Relaxed structures from a DFT study of interstitial H in AlAs (F-43m)

They can include metastable forms and reference structures, such as a clean host or a free molecule. Learned potentials proposed many of the starting structures, and made any amorphous part.

A periodic cell (Al128As128H, charge -1), relaxed in DD-r2SCAN (12.1% exact exchange):
257
Lattice="-11.335 11.335 11.335 11.335 -11.335 11.335 11.335 11.335 -11.335" pbc="T T T"
Al 11.338 8.505 -8.502
Al 8.503 11.337 -8.5
As 7.083 7.086 -7.085
As 12.754 7.087 -7.087
As 9.919 9.92 -7.084
As 7.084 12.754 -7.084
Al 11.335 5.67 -5.668
Al 8.501 8.502 -5.667
Al 5.668 11.337 -5.665
As 12.779 4.274 -4.259
As 9.918 7.088 -4.25
As 7.056 4.274 -4.242
As 7.084 9.92 -4.249
As 4.248 12.752 -4.249
As 7.082 15.585 -4.248
Al 11.36 2.911 -2.808
Al 2.846 5.656 -2.829
Al 8.5 5.67 -2.833
Al 14.18 5.681 -2.839
Al 5.666 8.505 -2.83
Al 11.334 8.502 -2.834
Al 2.83 11.337 -2.829
Al 8.498 11.338 -2.831
Al 5.665 14.17 -2.83
Al 2.831 16.998 -2.832
As 1.422 1.418 -1.418
As 12.748 1.426 -1.42
As 4.271 4.231 -1.426
As 9.909 4.274 -1.389
As 15.586 4.254 -1.418
As 1.424 7.078 -1.417
As 7.081 7.087 -1.414
As 12.752 7.086 -1.416
As 4.248 9.921 -1.414
As 9.916 9.92 -1.417
As 1.415 12.753 -1.411
As 7.077 12.75 -1.41
As 4.247 15.584 -1.411
As 1.416 18.413 -1.409
Al 8.473 2.782 -0.055
Al 0.004 0.002 -0.003
Al 11.342 0.007 0.014
Al 17.004 -0.001 0.004
Al 2.846 2.833 -0.002
Al 14.165 2.835 -0.003
Al 19.835 2.83 -0.005
Al 0.001 5.663 -0.003
Al 5.668 5.657 -0.001
Al 11.329 5.681 0.012
Al 2.833 8.503 0.005
Al 8.497 8.505 0.001
Al -0.002 11.333 0.01
Al 5.653 11.339 0.014
Al 2.831 14.168 0.013
Al 0.004 16.991 0.013
As 1.419 -1.414 1.415
As 7.076 -1.413 1.414
As 12.761 -1.418 1.422
As 18.423 -1.415 1.42
As -1.416 1.417 1.415
As 4.271 1.409 1.396
As 9.913 1.424 1.414
As 15.584 1.418 1.416
As 1.422 4.249 1.414
As 7.094 4.231 1.396
As 18.419 4.245 1.412
As 12.75 4.254 1.418
As 4.252 7.08 1.415
As 9.914 7.096 1.426
As 15.583 7.084 1.415
As 1.424 9.922 1.42
As 7.081 9.921 1.419
As 12.748 9.92 1.414
As 4.229 12.743 1.438
As -1.413 12.759 1.421
As 1.407 15.566 1.438
As 7.078 15.584 1.42
As 4.248 18.415 1.419
Al 17.003 -2.833 2.835
Al 2.847 0.004 2.82
Al 8.502 -0.002 2.825
Al 14.172 -0.001 2.836
Al 0.003 2.835 2.832
Al 5.669 2.833 2.821
Al 11.328 2.834 2.829
Al 17 2.834 2.832
Al 2.831 5.671 2.836
Al 8.496 5.656 2.821
Al 14.168 5.667 2.834
Al 0 8.502 2.822
Al 5.662 8.503 2.834
Al 11.333 8.507 2.839
Al 8.497 11.337 2.837
Al 5.654 14.168 2.836
Al 2.832 16.992 2.835
Al 2.78 11.365 2.887
Al 0.028 14.116 2.889
As 4.252 -1.414 4.248
As 9.915 -1.42 4.249
As 1.423 1.415 4.244
As 7.085 1.418 4.245
As 12.747 1.415 4.248
As 4.253 4.249 4.245
As -1.415 4.25 4.249
As 9.917 4.252 4.25
As 7.084 7.078 4.244
As -1.453 9.893 4.195
As 4.247 9.922 4.243
As -1.409 15.609 4.223
As 12.751 -4.25 4.251
As 15.588 -1.415 4.255
As 15.58 4.245 4.251
As 1.415 7.089 4.252
As 12.751 7.085 4.251
As 9.916 9.922 4.255
As -4.248 12.761 4.254
As 7.078 12.753 4.252
As 4.229 15.566 4.261
As 1.304 12.637 4.363
Al 2.778 14.116 5.64
Al -2.86 14.246 5.643
Al 11.335 -5.668 5.669
Al 16.99 -5.654 5.673
Al 2.834 -2.83 5.664
Al 8.497 -2.838 5.665
Al 14.163 -2.828 5.669
Al 0.002 0.003 5.665
Al 5.67 0.002 5.664
Al 11.33 -0.002 5.666
Al -2.834 2.838 5.668
Al 2.835 2.835 5.664
Al 8.501 2.832 5.665
Al 14.163 2.83 5.667
Al -0.005 5.674 5.672
Al 5.67 5.663 5.666
Al 11.333 5.667 5.667
Al 17 5.664 5.663
Al -2.836 8.515 5.665
Al 2.845 8.502 5.667
Al 8.498 8.497 5.664
Al 5.657 11.333 5.669
Al 8.498 14.167 5.668
Al 5.654 16.991 5.663
Al -0.278 11.142 5.945
As -4.307 9.893 7.049
As 7.083 -7.083 7.084
As 12.752 -7.083 7.085
As 9.918 -4.25 7.085
As 4.259 -4.239 7.081
As 15.576 -4.239 7.088
As 1.416 -1.415 7.083
As 7.088 -1.413 7.083
As 12.747 -1.413 7.087
As -1.417 1.418 7.085
As 4.252 1.417 7.083
As 9.918 1.417 7.085
As 7.088 4.248 7.085
As 12.748 4.248 7.085
As 1.418 4.25 7.082
As -1.417 7.088 7.085
As 4.255 7.075 7.084
As 9.918 7.085 7.085
As 15.58 7.075 7.085
As 1.472 9.893 7.12
As 7.082 9.915 7.081
H -1.417 10.207 7.085
As -7.081 12.759 7.089
As 4.247 12.759 7.08
As -1.417 12.966 7.085
Al -2.557 11.142 8.224
Al 8.5 -5.668 8.5
Al 5.672 -2.828 8.5
Al 11.338 -2.838 8.505
Al 2.832 0.002 8.499
Al 8.505 -0.002 8.504
Al -0.001 2.838 8.501
Al 5.672 2.83 8.503
Al 11.334 2.832 8.505
Al -2.83 5.674 8.497
Al 2.835 5.664 8.506
Al 8.502 5.667 8.502
Al -5.68 8.502 8.502
Al 0.002 8.515 8.504
Al 5.663 8.501 8.501
Al 11.338 8.497 8.505
Al -8.492 11.333 8.5
Al 2.847 11.342 8.509
Al 8.499 11.333 8.497
Al -5.613 14.117 8.53
Al 5.662 14.169 8.495
As -4.139 12.637 9.806
As 9.918 -7.087 9.915
As 7.084 -4.25 9.918
As 4.247 -1.415 9.915
As 9.921 -1.42 9.92
As 1.416 1.419 9.918
As 7.088 1.415 9.921
As 4.255 4.245 9.918
As -1.42 4.25 9.92
As 9.918 4.252 9.919
As -4.25 7.089 9.917
As 1.418 7.069 9.92
As 7.084 7.085 9.918
As -7.082 9.922 9.926
As 4.255 9.917 9.928
As 9.92 9.922 9.914
As 7.081 12.75 9.914
As -1.382 9.893 9.974
Al 5.667 -5.668 11.335
Al 2.832 -2.833 11.334
Al 8.501 -2.834 11.339
Al -0.003 0.002 11.334
Al 5.664 -0.001 11.333
Al -2.838 2.835 11.337
Al 2.835 2.834 11.337
Al 8.507 2.834 11.34
Al -5.666 5.671 11.333
Al 0.004 5.664 11.337
Al 5.668 5.666 11.336
Al -8.497 8.503 11.335
Al -2.835 8.502 11.347
Al 2.829 8.491 11.331
Al 8.502 8.507 11.33
Al -5.615 11.365 11.282
As 9.918 -4.26 12.747
As 7.074 -1.418 12.747
As 9.921 7.096 12.743
As -1.419 1.417 12.754
As 4.251 1.418 12.753
As 1.416 4.245 12.757
As 7.085 4.254 12.751
As -1.418 7.075 12.757
As 4.252 7.084 12.754
Al 8.496 -5.671 14.167
Al 5.671 -2.844 14.173
Al 2.831 -0.001 14.166
Al 8.493 0.007 14.155
Al 0.001 2.83 14.174
Al 5.67 2.835 14.172
Al -2.836 5.663 14.172
Al 2.834 5.667 14.17
Al 8.506 5.681 14.157
Al -5.668 8.503 14.164
Al -0.001 8.501 14.165
As 7.083 -4.266 15.585
As 4.245 -1.418 15.576
As 1.419 1.415 15.59
As -1.417 4.248 15.59
As 4.249 4.254 15.587
As -4.258 7.078 15.586
Al 2.837 -2.834 17.003
Al 0.002 -0.002 17.007
Al 5.653 0.007 16.995
Al 2.838 2.834 17.009
As 1.418 -1.42 18.423
As -1.417 1.417 18.42
Al 0.003 2.832 19.836

A periodic cell (Al128As128H, charge +1), relaxed in r2SCAN:
257
Lattice="-11.3574 11.3574 11.3574 11.3574 -11.3574 11.3574 11.3574 11.3574 -11.3574" pbc="T T T"
Al 11.331 11.351 -11.331
As 12.775 9.936 -9.935
As 9.924 12.78 -9.924
Al 11.355 8.515 -8.514
Al 8.51 11.354 -8.51
As 7.098 7.1 -7.098
As 12.777 7.098 -7.098
As 9.937 9.937 -7.097
As 7.094 12.777 -7.094
Al 5.676 5.692 -5.677
Al 11.36 5.681 -5.677
Al 8.518 8.52 -5.677
Al 5.677 11.357 -5.677
Al 11.357 11.356 -5.678
Al 8.518 14.192 -5.678
Al 5.683 17.021 -5.683
As 7.104 4.266 -4.265
As 12.779 4.261 -4.26
As 4.258 7.105 -4.258
As 9.939 7.101 -4.26
As 7.098 9.938 -4.258
As 4.259 12.776 -4.259
As 7.099 15.612 -4.257
As 4.259 18.436 -4.259
Al 11.369 2.846 -2.832
Al 2.833 5.704 -2.834
Al 8.528 5.688 -2.834
Al 14.199 5.68 -2.84
Al 5.681 8.523 -2.837
Al 11.358 8.52 -2.839
Al 2.842 11.357 -2.842
Al 8.518 11.358 -2.839
Al 5.677 14.193 -2.838
Al 2.832 17.023 -2.832
Al 5.73 2.931 -2.748
As 1.381 1.438 -1.381
As 7.104 1.413 -1.412
As 12.779 1.418 -1.418
As 18.454 1.418 -1.419
As 4.24 4.297 -1.381
As 9.94 4.26 -1.419
As 15.614 4.253 -1.425
As 1.413 7.109 -1.413
As 7.1 7.101 -1.418
As 12.775 7.098 -1.422
As 4.26 9.939 -1.419
As 9.938 9.938 -1.42
As 1.425 12.779 -1.425
As 7.098 12.776 -1.42
As 4.26 15.613 -1.418
As 1.418 18.453 -1.419
Al 5.676 0.002 0.014
Al 11.36 0.002 0.002
Al 17.035 -0.001 0
Al 2.833 2.845 0.026
Al 8.528 2.844 0.009
Al 14.199 2.838 0.002
Al 19.869 2.837 0.003
Al -0.002 5.68 0.001
Al 5.685 5.704 0.026
Al 11.359 5.681 0.003
Al 17.038 5.666 -0.012
Al 2.842 8.524 0.003
Al 8.52 8.521 0.002
Al 0.012 11.354 -0.012
Al 5.68 11.358 0.001
Al 2.84 14.194 0.001
Al 8.515 14.197 -0.001
Al -0.003 17.033 0.003
Al 5.676 17.033 0.002
Al 2.834 19.865 0.009
As 7.098 -1.419 1.422
As 12.777 -1.42 1.419
As 18.454 -1.421 1.42
As 4.258 1.42 1.426
As 9.939 1.418 1.422
As 15.616 1.418 1.42
As 1.413 4.265 1.43
As 7.1 4.26 1.422
As 12.775 4.257 1.419
As 18.452 4.256 1.42
As -1.42 7.098 1.42
As 4.256 7.112 1.433
As 9.939 7.099 1.421
As 15.607 7.078 1.4
As 1.422 9.941 1.42
As 7.099 9.938 1.42
As 12.775 9.937 1.419
As -1.4 12.786 1.4
As 4.26 12.777 1.42
As 9.935 12.776 1.418
As 1.421 15.617 1.419
As -1.421 18.454 1.421
Al 5.676 -2.84 2.842
Al 11.355 -2.836 2.837
Al 17.034 -2.837 2.839
Al 2.836 -0.003 2.845
Al 8.518 0.002 2.842
Al 14.196 0 2.839
Al -0.003 2.837 2.845
Al 5.681 2.842 2.845
Al 11.358 2.839 2.842
Al 17.035 2.835 2.839
Al -2.834 5.669 2.833
Al 2.842 5.681 2.845
Al 8.52 5.681 2.843
Al 14.195 5.671 2.84
Al 0.009 8.512 2.833
Al 5.681 8.526 2.848
Al 11.355 8.52 2.841
Al -2.796 11.346 2.796
Al 2.843 11.358 2.839
Al 8.515 11.359 2.839
Al 0.007 14.198 2.84
Al 5.678 14.197 2.839
Al -2.841 17.038 2.841
Al 2.839 17.034 2.842
As -4.211 12.803 4.21
As 7.097 -4.259 4.258
As 12.775 -4.257 4.257
As 4.258 -1.42 4.26
As 9.937 -1.419 4.258
As 15.616 -1.419 4.259
As 1.419 1.418 4.261
As 7.098 1.42 4.26
As 12.777 1.419 4.259
As -1.42 4.256 4.262
As 4.26 4.259 4.261
As 9.938 4.259 4.259
As 15.615 4.255 4.258
As -4.256 7.089 4.255
As 1.422 7.099 4.262
As 7.099 7.099 4.26
As 12.775 7.097 4.258
As -1.411 9.934 4.255
As 4.259 9.942 4.263
As 9.935 9.938 4.259
As 1.423 12.778 4.258
As 7.097 12.777 4.259
As -1.419 15.618 4.258
As 4.259 15.616 4.259
Al -5.384 11.063 5.384
Al 5.677 -5.678 5.677
Al 11.331 -5.653 5.672
Al 2.839 -2.84 5.679
Al 8.509 -2.831 5.676
Al 14.194 -2.834 5.676
Al 5.677 0.002 5.678
Al 11.356 0.001 5.677
Al 2.842 2.837 5.678
Al 8.518 2.84 5.679
Al 14.195 2.836 5.68
Al 0.012 5.666 5.676
Al 5.68 5.679 5.68
Al 11.355 5.675 5.681
Al -2.796 8.474 5.667
Al 2.843 8.518 5.68
Al 8.515 8.518 5.681
Al 14.192 8.49 5.696
Al 0.014 11.353 5.674
Al 5.679 11.359 5.681
Al 11.343 11.359 5.681
Al -2.812 14.201 5.696
Al 2.842 14.197 5.68
Al 8.512 14.199 5.676
H -6.443 12.122 6.442
As 7.096 -7.098 7.097
As 12.738 -7.06 7.117
As 4.259 -4.259 7.097
As 9.924 -4.246 7.101
As 1.42 -1.42 7.098
As 7.094 -1.416 7.098
As 12.776 -1.418 7.097
As -1.42 1.418 7.098
As 4.259 1.419 7.098
As 9.937 1.42 7.097
As 1.425 4.253 7.1
As 7.098 4.259 7.098
As 12.775 4.256 7.097
As -1.4 7.078 7.108
As 4.26 7.098 7.098
As 9.935 7.096 7.097
As -4.211 9.889 7.125
As 1.423 9.936 7.1
As 7.097 9.937 7.099
As 12.77 9.931 7.092
As -1.401 12.777 7.098
As 4.259 12.777 7.098
As 9.931 12.778 7.099
As -7.332 13.01 7.332
Al 11.331 -8.513 8.524
Al 8.512 -5.676 8.515
Al 5.677 -2.84 8.514
Al 11.354 -2.833 8.515
Al 2.838 0.001 8.515
Al 8.518 0.001 8.514
Al -0.002 2.838 8.516
Al 5.677 2.84 8.515
Al 11.356 2.837 8.517
Al -2.84 5.671 8.52
Al 2.84 5.68 8.516
Al 8.515 5.677 8.518
Al -5.696 8.49 8.522
Al 0.007 8.519 8.52
Al 5.678 8.518 8.519
Al 11.348 8.508 8.523
Al -2.812 11.375 8.522
Al 2.842 11.358 8.519
Al 8.512 11.354 8.521
Al 5.679 14.194 8.515
Al -8.61 11.306 8.609
As 9.927 -7.092 9.944
As 7.095 -4.259 9.935
As 4.257 -1.421 9.934
As 9.937 -1.417 9.935
As 1.417 1.418 9.935
As 7.099 1.421 9.934
As -1.42 4.257 9.939
As 4.26 4.261 9.935
As 9.938 4.26 9.936
As -4.258 7.097 9.939
As 1.421 7.098 9.939
As 7.098 7.098 9.937
As -7.093 9.931 9.945
As -1.419 9.937 9.939
As 4.259 9.937 9.938
As 9.935 9.936 9.939
Al 8.524 -2.845 11.348
Al 5.683 -0.005 11.343
Al 2.832 2.846 11.345
Al 2.837 -2.839 11.35
Al -0.002 0.002 11.354
Al 8.517 2.841 11.35
Al -0.003 5.681 11.355
Al 5.676 5.681 11.354
Al -2.841 8.52 11.36
Al 2.839 8.52 11.356
Al 8.514 8.515 11.36
As 7.102 -1.424 12.768
As 4.259 1.419 12.758
As -4.26 4.259 12.776
As 1.418 4.26 12.775
As 7.099 4.26 12.776
As -7.098 7.096 12.78
As -1.421 7.099 12.776
As 4.26 7.101 12.775
Al 5.69 -2.883 14.153
Al 2.835 0.017 14.169
Al -0.01 2.844 14.187
Al 5.661 2.843 14.169
Al -2.843 5.681 14.194
Al 2.834 5.688 14.187
As 4.232 -1.468 15.568
As 1.412 1.413 15.61
As -1.423 4.26 15.615
As 4.265 4.266 15.61
Al 2.747 2.931 16.985

A periodic cell (Al128As128H, charge -1), relaxed in r2SCAN:
257
Lattice="-11.3574 11.3574 11.3574 11.3574 -11.3574 11.3574 11.3574 11.3574 -11.3574" pbc="T T T"
Al 11.361 8.522 -8.519
Al 8.52 11.359 -8.517
As 7.097 7.1 -7.098
As 12.779 7.102 -7.101
As 9.939 9.939 -7.098
As 7.098 12.779 -7.098
Al 11.358 5.681 -5.68
Al 8.518 8.519 -5.678
Al 5.679 11.36 -5.676
As 7.07 4.283 -4.25
As 12.805 4.283 -4.268
As 9.937 7.101 -4.259
As 7.098 9.939 -4.257
As 4.256 12.778 -4.257
As 7.096 15.616 -4.256
Al 11.382 2.919 -2.814
Al 2.852 5.667 -2.834
Al 8.516 5.681 -2.838
Al 14.209 5.692 -2.844
Al 5.677 8.522 -2.835
Al 11.357 8.519 -2.839
Al 2.836 11.36 -2.835
Al 8.515 11.361 -2.836
Al 5.676 14.198 -2.836
Al 2.836 17.031 -2.838
As 1.425 1.421 -1.421
As 12.773 1.429 -1.423
As 4.28 4.239 -1.429
As 9.928 4.283 -1.391
As 15.617 4.262 -1.421
As 1.426 7.092 -1.419
As 7.095 7.102 -1.417
As 12.777 7.1 -1.419
As 4.257 9.94 -1.417
As 9.936 9.939 -1.42
As 1.418 12.778 -1.414
As 7.091 12.775 -1.412
As 4.256 15.614 -1.414
As 1.419 18.45 -1.412
Al 8.489 2.787 -0.055
Al 0.004 0.002 -0.003
Al 11.365 0.007 0.014
Al 17.038 -0.001 0.004
Al 2.852 2.839 -0.002
Al 14.193 2.841 -0.003
Al 19.874 2.835 -0.005
Al 0.001 5.674 -0.003
Al 5.679 5.668 -0.001
Al 11.352 5.692 0.013
Al 2.839 8.52 0.005
Al 8.513 8.522 0.001
Al -0.002 11.356 0.01
Al 5.664 11.362 0.014
Al 2.837 14.197 0.013
Al 0.004 17.025 0.013
As 1.422 -1.417 1.418
As 7.09 -1.416 1.417
As 12.787 -1.421 1.425
As 18.459 -1.418 1.423
As -1.418 1.42 1.418
As 4.279 1.411 1.399
As 9.932 1.427 1.416
As 15.615 1.421 1.419
As 7.108 4.239 1.398
As 1.425 4.257 1.417
As 12.775 4.262 1.421
As 18.455 4.253 1.414
As 4.261 7.095 1.418
As 9.933 7.11 1.429
As 15.614 7.098 1.418
As 1.427 9.942 1.423
As 7.095 9.94 1.422
As 12.773 9.939 1.417
As -1.416 12.784 1.424
As 4.238 12.769 1.441
As 1.409 15.597 1.441
As 7.092 15.614 1.423
As 4.256 18.452 1.422
Al 17.037 -2.839 2.841
Al 2.853 0.005 2.825
Al 8.519 -0.002 2.83
Al 14.2 -0.001 2.842
Al 0.003 2.841 2.838
Al 5.68 2.839 2.826
Al 11.351 2.84 2.835
Al 17.034 2.839 2.838
Al 2.836 5.683 2.842
Al 8.513 5.667 2.827
Al 14.195 5.678 2.839
Al 0 8.519 2.827
Al 5.673 8.52 2.84
Al 11.355 8.523 2.845
Al 8.513 11.36 2.843
Al 5.665 14.197 2.841
Al 2.838 17.026 2.84
Al 2.785 11.388 2.893
Al 0.028 14.144 2.895
As -1.456 9.912 4.204
As -1.411 15.64 4.231
As 12.776 -4.258 4.259
As 4.26 -1.417 4.257
As 9.934 -1.423 4.257
As 15.618 -1.418 4.263
As 1.426 1.418 4.252
As 7.099 1.421 4.254
As 12.772 1.418 4.256
As -1.418 4.259 4.257
As 4.261 4.257 4.254
As 9.936 4.26 4.258
As 15.61 4.253 4.259
As 1.417 7.103 4.261
As 7.097 7.092 4.252
As 12.777 7.099 4.26
As 4.255 9.942 4.252
As 9.935 9.941 4.263
As -4.256 12.786 4.263
As 7.092 12.778 4.261
As 4.237 15.597 4.269
As 1.305 12.661 4.373
Al 11.358 -5.679 5.68
Al 17.023 -5.665 5.684
Al 2.84 -2.836 5.675
Al 8.514 -2.844 5.676
Al 14.191 -2.834 5.68
Al 0.002 0.003 5.676
Al 5.681 0.002 5.675
Al 11.352 -0.002 5.677
Al -2.839 2.844 5.679
Al 2.841 2.841 5.676
Al 8.518 2.837 5.676
Al 14.191 2.835 5.678
Al -0.005 5.685 5.684
Al 5.681 5.674 5.678
Al 11.356 5.679 5.678
Al 17.033 5.674 5.674
Al -2.843 8.53 5.675
Al 2.851 8.519 5.678
Al 8.514 8.514 5.676
Al 5.669 11.356 5.68
Al 2.783 14.144 5.65
Al 8.514 14.195 5.679
Al -2.865 14.276 5.653
Al 5.665 17.025 5.674
Al -0.28 11.164 5.958
As 7.097 -7.097 7.098
As 12.778 -7.097 7.1
As 9.937 -4.259 7.099
As 4.268 -4.248 7.095
As 15.606 -4.248 7.102
As 1.419 -1.418 7.097
As 7.102 -1.416 7.097
As 12.772 -1.416 7.101
As -1.42 1.421 7.099
As 4.261 1.42 7.097
As 9.937 1.42 7.099
As 1.421 4.259 7.096
As 7.102 4.256 7.099
As 12.773 4.256 7.099
As -1.42 7.102 7.099
As 4.263 7.089 7.098
As 9.937 7.099 7.099
As 15.611 7.089 7.099
As -4.315 9.912 7.063
As 1.474 9.912 7.135
As 7.096 9.935 7.095
H -1.42 10.234 7.099
As -7.095 12.784 7.103
As 4.255 12.784 7.094
As -1.42 12.994 7.099
Al -2.561 11.164 8.239
Al 8.517 -5.679 8.517
Al 5.684 -2.834 8.517
Al 11.36 -2.844 8.521
Al 2.838 0.002 8.516
Al 8.522 -0.002 8.52
Al -0.001 2.844 8.518
Al 5.683 2.835 8.52
Al 11.356 2.837 8.521
Al -2.835 5.685 8.514
Al 2.841 5.674 8.523
Al 8.519 5.679 8.519
Al -5.691 8.519 8.519
Al 0.003 8.53 8.522
Al 5.675 8.517 8.518
Al 11.36 8.514 8.522
Al -8.509 11.356 8.517
Al 2.853 11.364 8.526
Al 8.515 11.356 8.514
Al -5.624 14.144 8.547
Al 5.673 14.197 8.512
As -4.146 12.661 9.824
As 9.937 -7.101 9.934
As 7.098 -4.258 9.938
As 4.256 -1.418 9.934
As 9.94 -1.423 9.94
As 1.419 1.421 9.937
As 7.102 1.418 9.941
As -1.423 4.259 9.94
As 4.264 4.253 9.938
As 9.938 4.26 9.939
As -4.258 7.103 9.936
As 1.421 7.082 9.94
As 7.098 7.099 9.937
As -7.096 9.942 9.945
As 4.264 9.936 9.948
As 9.939 9.941 9.934
As 7.095 12.775 9.933
As -1.384 9.912 9.993
Al -5.626 11.387 11.304
Al 5.678 -5.68 11.357
Al 2.838 -2.839 11.356
Al 8.518 -2.84 11.361
Al -0.003 0.002 11.357
Al 5.675 -0.001 11.355
Al -2.843 2.841 11.359
Al 2.841 2.839 11.359
Al 8.524 2.84 11.363
Al -5.677 5.683 11.355
Al 0.004 5.674 11.36
Al 5.679 5.678 11.358
Al -8.514 8.52 11.357
Al -2.84 8.519 11.37
Al 2.835 8.508 11.354
Al 8.519 8.523 11.352
As 9.938 -4.268 12.772
As 7.088 -1.421 12.772
As -1.422 1.42 12.779
As 4.259 1.421 12.778
As 1.419 4.253 12.783
As 7.099 4.262 12.777
As -1.421 7.089 12.782
As 4.26 7.098 12.779
As 9.941 7.11 12.768
Al 8.513 -5.683 14.194
Al 5.682 -2.849 14.201
Al 2.837 -0.001 14.194
Al 8.51 0.007 14.183
Al 0.001 2.835 14.202
Al 5.681 2.841 14.2
Al -2.841 5.674 14.2
Al 2.839 5.678 14.198
Al 8.523 5.692 14.185
Al -5.679 8.52 14.192
Al -0.001 8.517 14.193
As 7.096 -4.276 15.615
As 4.253 -1.421 15.606
As 1.422 1.418 15.621
As -1.42 4.256 15.62
As 4.258 4.262 15.618
As -4.267 7.092 15.616
Al 2.842 -2.84 17.037
Al 0.002 -0.002 17.041
Al 5.664 0.007 17.028
Al 2.844 2.84 17.042
As 1.421 -1.423 18.459
As -1.42 1.42 18.456
Al 0.002 2.837 19.875
